Relaxed structures from a DFT study of the fcc Cu(111) / 6 atomic planes of rock-salt TiN(001) / fcc Cu(111) junction

They can include metastable forms and reference structures, such as a clean host or a free molecule. Learned potentials proposed many of the starting structures, and made any amorphous part.

The stack (Cu50N18Ti18), relaxed in r2SCAN under constraints:
86
Lattice="4.3303 0 0 -2.1652 6.3302 0 0 0 46" pbc="T T F"
Cu 2.964 0 6.5
Cu 0.799 1.266 6.5
Cu 2.964 2.532 6.5
Cu 0.799 3.798 6.5
Cu -1.366 5.064 6.5
Cu 1.505 0 8.572
Cu 3.671 1.266 8.572
Cu 1.505 2.532 8.572
Cu -0.66 3.798 8.572
Cu 1.505 5.064 8.572
Cu 0.055 2.515 10.627
Cu 2.238 3.797 10.604
Cu 0.056 5.079 10.628
Cu 0.027 0.012 10.657
Cu 2.191 1.252 10.656
Cu 0.802 3.792 12.606
Cu 2.934 2.498 12.655
Cu -1.395 5.087 12.655
Cu 2.882 0.025 12.808
Cu 0.717 1.23 12.81
Cu -0.648 3.79 14.549
Cu 1.514 2.542 14.68
Cu 1.513 5.04 14.676
Cu 3.667 1.336 15.084
Cu -0.663 6.243 15.082
Ti 1.482 1.691 17.242
N 3.65 1.663 17.195
Ti -0.684 3.787 17.179
N 1.485 3.786 17.229
N -0.681 5.909 17.196
Ti 1.482 5.88 17.24
N 1.483 1.673 19.279
Ti 3.649 1.69 19.306
N -0.682 3.786 19.263
Ti 1.484 3.785 19.313
Ti -0.682 5.884 19.31
N 1.484 5.899 19.278
Ti 1.483 1.679 21.402
N 3.649 1.675 21.412
Ti -0.682 3.786 21.413
N 1.483 3.786 21.42
N -0.682 5.898 21.41
Ti 1.483 5.893 21.403
N 1.483 1.677 23.505
Ti 3.649 1.672 23.516
N -0.681 3.785 23.508
Ti 1.483 3.789 23.515
Ti -0.682 5.897 23.505
N 1.484 5.896 23.497
Ti 1.483 1.662 25.612
N 3.649 1.678 25.639
Ti -0.682 3.798 25.607
N 1.483 3.783 25.638
Ti 1.483 5.897 25.604
N -0.682 5.896 25.654
N 1.482 1.689 27.723
Ti 3.65 1.661 27.677
N -0.683 3.773 27.721
Ti 1.485 3.801 27.675
Ti -0.679 5.894 27.738
N 1.482 5.894 27.689
Cu 1.461 2.037 29.84
Cu -0.704 3.46 29.829
Cu 3.614 0.837 30.246
Cu 1.449 4.669 30.233
Cu -0.72 5.915 30.368
Cu 0.079 2.151 32.112
Cu 2.244 3.355 32.105
Cu 2.19 0.881 32.264
Cu 0.028 4.622 32.261
Cu 2.158 5.916 32.311
Cu 0.738 0.866 34.291
Cu 2.933 2.13 34.261
Cu 0.768 3.37 34.261
Cu -1.426 4.633 34.289
Cu 0.722 5.915 34.314
Cu 3.618 0.852 36.346
Cu 1.453 2.118 36.346
Cu -0.712 3.384 36.346
Cu 1.453 4.65 36.346
Cu -0.712 5.916 36.346
Cu 2.159 0.852 38.418
Cu -0.006 2.118 38.418
Cu 2.159 3.384 38.418
Cu -0.006 4.65 38.418
Cu 2.159 5.916 38.418

The stack (Cu50N18Ti18), relaxed in r2SCAN under constraints:
86
Lattice="4.3303 0 0 -2.1652 6.3302 0 0 0 46" pbc="T T F"
Cu 2.964 0 6.5
Cu 0.799 1.266 6.5
Cu 2.964 2.532 6.5
Cu 0.799 3.798 6.5
Cu -1.366 5.064 6.5
Cu 1.505 0 8.572
Cu 3.671 1.266 8.572
Cu 1.505 2.532 8.572
Cu -0.66 3.798 8.572
Cu 1.505 5.064 8.572
Cu 0.058 2.513 10.622
Cu 2.228 3.8 10.605
Cu 0.058 5.087 10.622
Cu 0.043 0.016 10.66
Cu 2.209 1.253 10.658
Cu 0.736 3.799 12.612
Cu 2.927 2.505 12.661
Cu -1.398 5.092 12.661
Cu 2.972 0.03 12.811
Cu 0.806 1.235 12.806
Cu 2.185 3.806 14.56
Cu 0.025 2.553 14.679
Cu 0.024 5.051 14.696
Cu 2.202 1.353 15.082
Cu -2.129 6.263 15.093
Ti 0.066 1.733 17.244
N 2.229 1.704 17.201
N 0.064 3.828 17.235
Ti 2.233 3.826 17.183
Ti 0.066 5.923 17.248
N 2.228 5.95 17.203
N 0.064 1.715 19.284
Ti 2.23 1.73 19.315
Ti 0.065 3.828 19.319
N 2.23 3.827 19.269
N 0.065 5.94 19.285
Ti 2.23 5.924 19.312
Ti 0.065 1.72 21.409
N 2.23 1.716 21.415
N 0.065 3.827 21.426
Ti 2.23 3.827 21.42
Ti 0.065 5.934 21.408
N 2.23 5.939 21.417
N 0.065 1.717 23.503
Ti 2.23 1.717 23.51
Ti 0.065 3.824 23.52
N 2.23 3.829 23.514
N 0.065 5.936 23.512
Ti 2.23 5.941 23.521
Ti 0.065 1.717 25.61
N 0.065 3.83 25.645
Ti 2.23 3.815 25.613
N 2.23 5.935 25.644
Ti 0.065 5.951 25.617
N 2.23 1.717 25.66
N 0.064 1.717 27.694
Ti 2.234 1.719 27.744
Ti 0.067 3.812 27.684
N 2.229 3.84 27.728
N 0.064 5.925 27.728
Ti 2.232 5.952 27.681
Cu 2.206 4.183 29.845
Cu 0.041 5.605 29.838
Cu 0.029 0.483 30.24
Cu 0.028 2.981 30.25
Cu 2.19 1.73 30.374
Cu 0.823 4.293 32.119
Cu -1.342 5.497 32.111
Cu 2.937 0.434 32.266
Cu 0.738 1.728 32.317
Cu 2.935 3.023 32.27
Cu 1.483 0.444 34.295
Cu 3.631 1.725 34.319
Cu 1.483 3.007 34.297
Cu -0.653 4.271 34.267
Cu 1.512 5.511 34.267
Cu 0.031 0.459 36.352
Cu 2.196 1.725 36.352
Cu 0.031 2.991 36.352
Cu 2.196 4.257 36.352
Cu 0.031 5.523 36.352
Cu 2.903 0.459 38.423
Cu 0.737 1.725 38.423
Cu 2.903 2.991 38.423
Cu 0.737 4.257 38.423
Cu -1.428 5.523 38.423

The stack (Cu50N18Ti18), relaxed in r2SCAN under constraints:
86
Lattice="4.3303 0 0 -2.1652 6.3302 0 0 0 46" pbc="T T F"
Cu 2.964 0 6.5
Cu 0.799 1.266 6.5
Cu 2.964 2.532 6.5
Cu 0.799 3.798 6.5
Cu -1.366 5.064 6.5
Cu 1.505 0 8.572
Cu 3.671 1.266 8.572
Cu 1.505 2.532 8.572
Cu -0.66 3.798 8.572
Cu 1.505 5.064 8.572
Cu 2.218 1.283 10.627
Cu 0.054 5.038 10.618
Cu -2.107 6.326 10.606
Cu 0.038 2.539 10.662
Cu 2.206 3.777 10.654
Cu 0.727 6.313 12.613
Cu 0.755 1.275 12.667
Cu -1.409 5.021 12.654
Cu 2.962 2.545 12.821
Cu 0.799 3.751 12.795
Cu 2.172 6.301 14.562
Cu 2.175 1.217 14.696
Cu 0.01 5.046 14.677
Cu 0.02 2.427 15.1
Cu 2.185 3.847 15.081
N 0.034 2.119 17.207
Ti 0.035 4.233 17.247
N 2.199 4.204 17.205
Ti -2.129 6.324 17.188
N 0.034 6.327 17.24
Ti 2.201 2.093 17.252
Ti 0.035 2.094 19.315
N 2.2 2.11 19.289
N 0.035 4.214 19.287
Ti 2.2 4.23 19.319
N -2.131 6.327 19.273
Ti 0.035 6.328 19.323
N 0.034 2.109 21.42
Ti 2.2 2.105 21.411
Ti 0.035 4.221 21.412
N 2.2 4.216 21.419
Ti -2.13 6.328 21.423
N 0.035 6.328 21.429
N 0.034 0 23.516
Ti 0.034 2.112 23.524
N 2.2 2.107 23.515
N 0.034 4.219 23.506
Ti 2.199 4.219 23.513
Ti 0.034 6.325 23.523
N 2.2 0.002 25.648
N 0.034 2.106 25.646
Ti 2.2 2.122 25.62
Ti 0.034 4.219 25.612
Ti -2.131 6.317 25.616
N 2.2 4.219 25.662
N 0.035 0.012 27.731
Ti 0.033 2.124 27.682
N 2.201 2.097 27.728
N 0.036 4.219 27.695
Ti 2.197 4.222 27.746
Ti 0.033 6.313 27.688
Cu 2.22 1.797 29.834
Cu 0.057 0.375 29.857
Cu 0.067 3.007 30.24
Cu 0.068 5.508 30.264
Cu 2.236 4.252 30.378
Cu 1.436 0.472 32.14
Cu 3.601 1.677 32.105
Cu 1.487 2.946 32.266
Cu -0.644 4.24 32.322
Cu 1.49 5.534 32.282
Cu 2.913 0.457 34.275
Cu 0.745 1.698 34.272
Cu 2.939 2.958 34.297
Cu 0.792 4.24 34.326
Cu -1.389 5.521 34.307
Cu 0.061 0.442 36.358
Cu 2.226 1.708 36.358
Cu 0.061 2.974 36.358
Cu 2.226 4.24 36.358
Cu 0.061 5.506 36.358
Cu 1.52 0.442 38.43
Cu 3.685 1.708 38.43
Cu 1.52 2.974 38.43
Cu -0.646 4.24 38.43
Cu 1.52 5.506 38.43

The stack (Cu48N18Ti18), relaxed in r2SCAN under constraints:
84
Lattice="4.3303 0 0 -2.1652 6.3302 0 0 0 46" pbc="T T F"
Cu 2.964 0 6.5
Cu 0.799 1.266 6.5
Cu 2.964 2.532 6.5
Cu 0.799 3.798 6.5
Cu -1.366 5.064 6.5
Cu 1.505 0 8.572
Cu 3.671 1.266 8.572
Cu 1.505 2.532 8.572
Cu -0.66 3.798 8.572
Cu 1.505 5.064 8.572
Cu 2.199 1.266 10.627
Cu 0.052 2.544 10.643
Cu 2.223 3.807 10.629
Cu 0.057 5.056 10.629
Cu -2.113 6.319 10.643
Cu 2.894 0.019 12.673
Cu 0.684 1.265 12.725
Cu 2.894 2.51 12.673
Cu 0.813 3.809 12.749
Cu -1.352 5.05 12.747
Cu 2.123 1.264 14.65
Cu -0.614 3.531 14.674
Cu 1.555 5.332 14.675
N 1.73 1.265 16.56
N -0.413 3.371 16.597
N 1.752 5.488 16.599
Ti -0.387 1.264 16.651
Ti 1.728 3.366 16.652
Ti -0.437 5.495 16.651
N -0.42 1.265 18.669
Ti 1.751 1.265 18.7
Ti -0.423 3.378 18.7
N 1.746 3.374 18.671
N -0.419 5.486 18.67
Ti 1.742 5.482 18.705
Ti -0.419 1.266 20.794
N 1.747 1.265 20.801
N -0.419 3.375 20.801
Ti 1.746 3.372 20.796
Ti -0.419 5.487 20.797
N 1.746 5.485 20.799
N -0.418 1.267 22.89
Ti 1.747 1.262 22.907
Ti -0.418 3.377 22.905
N 1.747 3.374 22.891
N -0.418 5.485 22.882
Ti 1.747 5.487 22.894
Ti -0.417 1.251 24.993
N 1.748 1.268 25.026
N -0.417 3.373 25.026
Ti 1.748 3.39 24.993
Ti -0.417 5.485 24.986
N 1.748 5.486 25.042
Ti 1.75 1.25 27.062
N -0.417 1.279 27.107
Ti -0.415 3.391 27.061
N 1.748 3.363 27.105
N -0.418 5.485 27.068
Ti 1.751 5.486 27.125
Cu -0.428 1.621 29.223
Cu 1.737 3.044 29.215
Cu 1.727 0.42 29.632
Cu -0.438 4.25 29.624
Cu 1.724 5.498 29.755
Cu 2.526 1.731 31.501
Cu 0.361 2.936 31.495
Cu 2.474 4.203 31.65
Cu 0.307 0.461 31.653
Cu 0.275 5.497 31.7
Cu 3.219 2.95 33.65
Cu 3.189 0.446 33.681
Cu 1.054 1.71 33.651
Cu 1.025 4.213 33.679
Cu -1.158 5.494 33.703
Cu 1.742 0.431 35.736
Cu -0.423 1.697 35.736
Cu 1.742 2.963 35.736
Cu -0.423 4.229 35.736
Cu 1.742 5.495 35.736
Cu 0.283 0.431 37.808
Cu 2.448 1.697 37.808
Cu 0.283 2.963 37.808
Cu 2.448 4.229 37.808
Cu 0.283 5.495 37.808

The stack (Cu48N18Ti18), relaxed in r2SCAN under constraints:
84
Lattice="4.3303 0 0 -2.1652 6.3302 0 0 0 46" pbc="T T F"
Cu 2.964 0 6.5
Cu 0.799 1.266 6.5
Cu 2.964 2.532 6.5
Cu 0.799 3.798 6.5
Cu -1.366 5.064 6.5
Cu 1.505 0 8.572
Cu 3.671 1.266 8.572
Cu 1.505 2.532 8.572
Cu -0.66 3.798 8.572
Cu 1.505 5.064 8.572
Cu 0.051 2.517 10.627
Cu 2.233 3.799 10.604
Cu 0.051 5.081 10.629
Cu 0.023 0.014 10.657
Cu 2.188 1.254 10.656
Cu 0.794 3.797 12.608
Cu 2.927 2.502 12.656
Cu -1.404 5.091 12.657
Cu 2.874 0.028 12.81
Cu 0.709 1.233 12.808
Cu -0.661 3.797 14.552
Cu 1.501 2.546 14.676
Cu 1.5 5.046 14.682
Cu 3.653 1.344 15.082
Cu -0.678 6.252 15.086
Ti 1.458 1.711 17.244
N 3.626 1.682 17.199
Ti -0.709 3.805 17.18
N 1.461 3.805 17.238
N -0.705 5.928 17.201
Ti 1.458 5.9 17.245
N 1.458 1.693 19.28
Ti 3.624 1.709 19.313
N -0.707 3.806 19.264
Ti 1.458 3.806 19.32
Ti -0.707 5.901 19.313
N 1.458 5.918 19.28
Ti 1.457 1.699 21.4
N 3.622 1.694 21.416
Ti -0.709 3.804 21.412
N 1.456 3.806 21.423
N -0.709 5.917 21.415
Ti 1.457 5.914 21.4
N 1.456 1.696 23.504
Ti 3.621 1.695 23.512
N -0.71 3.806 23.506
Ti 1.455 3.804 23.508
Ti -0.71 5.919 23.51
N 1.455 5.916 23.504
Ti 1.46 1.696 25.605
N 3.619 1.696 25.636
Ti -0.714 3.81 25.601
N 1.455 3.805 25.636
N -0.71 5.917 25.634
Ti 1.451 5.913 25.605
N 1.438 1.697 27.749
Ti 3.651 1.697 27.654
N -0.704 3.803 27.705
Ti 1.437 3.796 27.655
Ti -0.729 5.927 27.653
N 1.461 5.92 27.707
Cu -0.901 3.954 29.626
Cu 1.261 5.769 29.626
Cu 1.83 1.697 29.665
Cu 0.535 4.243 31.547
Cu -1.63 5.486 31.545
Cu 2.618 0.451 31.638
Cu 0.402 1.7 31.6
Cu 2.617 2.948 31.637
Cu 1.156 0.433 33.674
Cu 3.32 1.697 33.706
Cu 1.155 2.96 33.674
Cu -0.985 4.23 33.656
Cu 1.181 5.495 33.657
Cu 4.033 0.431 35.736
Cu 1.868 1.697 35.736
Cu -0.297 2.963 35.736
Cu 1.868 4.229 35.736
Cu -0.297 5.495 35.736
Cu 2.574 0.431 37.808
Cu 0.409 1.697 37.808
Cu 2.574 2.963 37.808
Cu 0.409 4.229 37.808
Cu -1.756 5.495 37.808

The stack (Cu46N18Ti18), relaxed in r2SCAN under constraints:
82
Lattice="4.3303 0 0 -2.1652 6.3302 0 0 0 46" pbc="T T F"
Cu 2.964 0 6.5
Cu 0.799 1.266 6.5
Cu 2.964 2.532 6.5
Cu 0.799 3.798 6.5
Cu -1.366 5.064 6.5
Cu 1.505 0 8.572
Cu 3.671 1.266 8.572
Cu 1.505 2.532 8.572
Cu -0.66 3.798 8.572
Cu 1.505 5.064 8.572
Cu 0.052 2.533 10.637
Cu 2.218 3.796 10.604
Cu 0.051 5.059 10.634
Cu 2.192 1.263 10.651
Cu -2.138 6.328 10.652
Cu 2.917 2.542 12.673
Cu 0.805 3.793 12.713
Cu -1.408 5.039 12.673
Cu 2.84 0.006 12.758
Cu 0.672 1.246 12.765
Cu -0.625 3.782 14.647
Cu 2.111 1.522 14.685
Cu 2.098 6.034 14.685
N 1.906 1.671 16.606
N -0.236 3.777 16.565
N 1.906 5.884 16.606
Ti -0.234 1.678 16.659
Ti 1.882 3.777 16.658
Ti -0.235 5.877 16.66
N -0.252 1.669 18.674
Ti 1.917 1.665 18.712
Ti -0.257 3.777 18.712
N 1.914 3.778 18.672
N -0.252 5.887 18.675
Ti 1.917 5.891 18.711
Ti -0.252 1.669 20.797
N 1.914 1.668 20.807
N -0.253 3.777 20.808
Ti 1.913 3.779 20.795
Ti -0.252 5.885 20.796
N 1.914 5.888 20.809
N -0.252 1.668 22.892
Ti 1.914 1.666 22.903
Ti -0.251 3.78 22.903
N 1.913 3.777 22.891
N -0.25 5.888 22.892
Ti 1.914 5.887 22.905
Ti -0.255 1.67 24.988
N 1.914 1.667 25.025
N -0.251 3.779 25.024
Ti 1.911 3.775 24.988
Ti -0.246 5.888 24.988
N 1.913 5.888 25.027
Ti 1.897 1.658 27.04
Ti -0.267 3.788 27.04
Ti 1.947 5.888 27.041
N -0.243 1.664 27.094
N 1.922 3.781 27.094
N -0.266 5.888 27.134
Cu -0.45 1.811 29.015
Cu 1.728 3.635 29.015
Cu 0.121 5.884 29.051
Cu 0.98 2.094 30.937
Cu 3.143 3.331 30.943
Cu 3.063 0.798 31.025
Cu 0.895 4.629 31.025
Cu -1.319 5.877 30.979
Cu -0.544 2.077 33.048
Cu 1.621 3.343 33.048
Cu 1.596 0.807 33.061
Cu -0.568 4.612 33.063
Cu 1.596 5.875 33.093
Cu 0.14 0.81 35.127
Cu 2.305 2.076 35.127
Cu 0.14 3.342 35.127
Cu 2.305 4.608 35.127
Cu 0.14 5.874 35.127
Cu 3.012 0.81 37.198
Cu 0.847 2.076 37.198
Cu 3.012 3.342 37.198
Cu 0.847 4.608 37.198
Cu -1.319 5.874 37.198

One of the parted halves (Cu25N18Ti18), relaxed in r2SCAN with the first 10 atoms held:
61
Lattice="4.3303 0 0 -2.1652 6.3302 0 0 0 46" pbc="T T F"
Cu 2.964 0 6.5
Cu 0.799 1.266 6.5
Cu 2.964 2.532 6.5
Cu 0.799 3.798 6.5
Cu -1.366 5.064 6.5
Cu 1.505 0 8.572
Cu 3.671 1.266 8.572
Cu 1.505 2.532 8.572
Cu -0.66 3.798 8.572
Cu 1.505 5.064 8.572
Cu 0.055 2.514 10.628
Cu 2.238 3.796 10.605
Cu 0.057 5.077 10.628
Cu 0.028 0.011 10.657
Cu 2.192 1.252 10.656
Cu 0.803 3.789 12.608
Cu 2.934 2.496 12.658
Cu -1.393 5.084 12.655
Cu 2.885 0.023 12.804
Cu 0.719 1.228 12.812
Cu -0.65 3.787 14.553
Cu 1.512 2.54 14.687
Cu 1.512 5.04 14.673
Cu 3.666 1.33 15.088
Cu -0.664 6.242 15.076
N 3.651 1.645 17.202
Ti -0.681 3.767 17.19
N 1.487 3.767 17.237
N -0.679 5.891 17.199
Ti 1.484 1.672 17.254
Ti 1.484 5.861 17.25
N 1.486 1.654 19.286
Ti 3.651 1.671 19.312
N -0.68 3.767 19.27
Ti 1.486 3.767 19.319
Ti -0.68 5.863 19.312
N 1.486 5.88 19.285
Ti 1.486 1.661 21.398
N 3.651 1.655 21.422
Ti -0.68 3.767 21.409
N 1.485 3.767 21.432
N -0.68 5.878 21.423
Ti 1.486 5.872 21.399
N 1.486 1.657 23.497
Ti 3.651 1.654 23.536
N -0.68 3.767 23.499
Ti 1.485 3.767 23.534
Ti -0.68 5.88 23.536
N 1.486 5.877 23.498
Ti 1.486 1.655 25.602
N 3.651 1.658 25.636
Ti -0.679 3.767 25.597
N 1.486 3.767 25.637
N -0.679 5.876 25.636
Ti 1.486 5.878 25.601
Ti 3.651 1.657 27.606
Ti 1.486 3.766 27.606
Ti -0.679 5.877 27.606
N 1.486 1.657 27.77
N -0.679 3.767 27.767
N 1.486 5.876 27.769

One of the parted halves (Cu25), relaxed in r2SCAN with the first 10 atoms held:
25
Lattice="4.3303 0 0 -2.1652 6.3302 0 0 0 46" pbc="T T F"
Cu 3.618 0.852 36.346
Cu 1.453 2.118 36.346
Cu -0.712 3.384 36.346
Cu 1.453 4.65 36.346
Cu -0.712 5.916 36.346
Cu 2.159 0.852 38.418
Cu -0.006 2.118 38.418
Cu 2.159 3.384 38.418
Cu -0.006 4.65 38.418
Cu 2.159 5.916 38.418
Cu 3.665 0.859 30.169
Cu 1.5 2.125 30.169
Cu -0.665 3.391 30.168
Cu 1.499 4.658 30.168
Cu -0.664 5.924 30.168
Cu 2.208 0.857 32.217
Cu 0.043 2.124 32.217
Cu 2.208 3.389 32.216
Cu 0.043 4.655 32.217
Cu 2.208 5.921 32.217
Cu 0.749 0.854 34.282
Cu 2.914 2.12 34.282
Cu 0.748 3.386 34.282
Cu -1.418 4.653 34.281
Cu 0.749 5.918 34.282
